Relaxed crystal structures

U2Fe3Si5 (Ibam), relaxed in r2SCAN:
{"group": "Ibam", "cell": {"a": 9.479, "b": 11.651, "c": 5.429}, "sites": [["U", "8j", 0.2267, 0.3631, 0], ["Fe", "4a", 0, 0, 0.25], ["Fe", "8j", 0.0981, 0.6464, 0], ["Si", "4b", 0.5, 0, 0.25], ["Si", "8g", 0, 0.2092, 0.25], ["Si", "8j", 0.1626, 0.0937, 0]]}

U2Rh3Si5 (Ibam), relaxed in r2SCAN:
{"group": "Ibam", "cell": {"a": 9.854, "b": 11.637, "c": 5.783}, "sites": [["U", "8j", 0.2286, 0.3678, 0], ["Rh", "4a", 0, 0, 0.25], ["Rh", "8j", 0.1069, 0.6415, 0], ["Si", "4b", 0.5, 0, 0.25], ["Si", "8g", 0, 0.2189, 0.25], ["Si", "8j", 0.1572, 0.1041, 0]]}

Th2Rh3Si5 (Ibam), relaxed in r2SCAN:
{"group": "Ibam", "cell": {"a": 9.935, "b": 11.66, "c": 5.936}, "sites": [["Th", "8j", 0.2328, 0.3693, 0], ["Rh", "4a", 0, 0, 0.25], ["Rh", "8j", 0.1122, 0.6378, 0], ["Si", "4b", 0.5, 0, 0.25], ["Si", "8g", 0, 0.2277, 0.25], ["Si", "8j", 0.1486, 0.1088, 0]]}

Th2Ir3Si5 (Ibam), relaxed in PBE:
{"group": "Ibam", "cell": {"a": 10.073, "b": 11.619, "c": 5.972}, "sites": [["Th", "8j", 0.2309, 0.3697, 0], ["Ir", "4a", 0, 0, 0.25], ["Ir", "8j", 0.1142, 0.6383, 0], ["Si", "4b", 0.5, 0, 0.25], ["Si", "8g", 0, 0.2286, 0.25], ["Si", "8j", 0.1503, 0.1096, 0]]}

Th2Rh3Si5 (Ibam), relaxed in PBE:
{"group": "Ibam", "cell": {"a": 9.958, "b": 11.705, "c": 5.953}, "sites": [["Th", "8j", 0.2329, 0.3691, 0], ["Rh", "4a", 0, 0, 0.25], ["Rh", "8j", 0.1113, 0.6381, 0], ["Si", "4b", 0.5, 0, 0.25], ["Si", "8g", 0, 0.2267, 0.25], ["Si", "8j", 0.1501, 0.1086, 0]]}

Pu2Pt3Si5 (Ibam), relaxed in r2SCAN:
{"group": "Ibam", "cell": {"a": 9.966, "b": 11.436, "c": 6.07}, "sites": [["Pu", "8j", 0.2303, 0.3705, 0], ["Pt", "4a", 0, 0, 0.25], ["Pt", "8j", 0.1104, 0.6374, 0], ["Si", "4b", 0.5, 0, 0.25], ["Si", "8g", 0, 0.2278, 0.25], ["Si", "8j", 0.1508, 0.1119, 0]]}

Ac2Pt3Si5 (Ibam), relaxed in r2SCAN:
{"group": "Ibam", "cell": {"a": 10.159, "b": 12.037, "c": 6.222}, "sites": [["Ac", "8j", 0.2377, 0.3729, 0], ["Pt", "4a", 0, 0, 0.25], ["Pt", "8j", 0.1101, 0.6332, 0], ["Si", "4b", 0.5, 0, 0.25], ["Si", "8g", 0, 0.2359, 0.25], ["Si", "8j", 0.1382, 0.1167, 0]]}

Th2Pt3Si5 (Ibam), relaxed in r2SCAN:
{"group": "Ibam", "cell": {"a": 9.894, "b": 11.628, "c": 6.207}, "sites": [["Th", "8j", 0.2312, 0.3715, 0], ["Pt", "4a", 0, 0, 0.25], ["Pt", "8j", 0.1106, 0.6358, 0], ["Si", "4b", 0.5, 0, 0.25], ["Si", "8g", 0, 0.2295, 0.25], ["Si", "8j", 0.1439, 0.1163, 0]]}
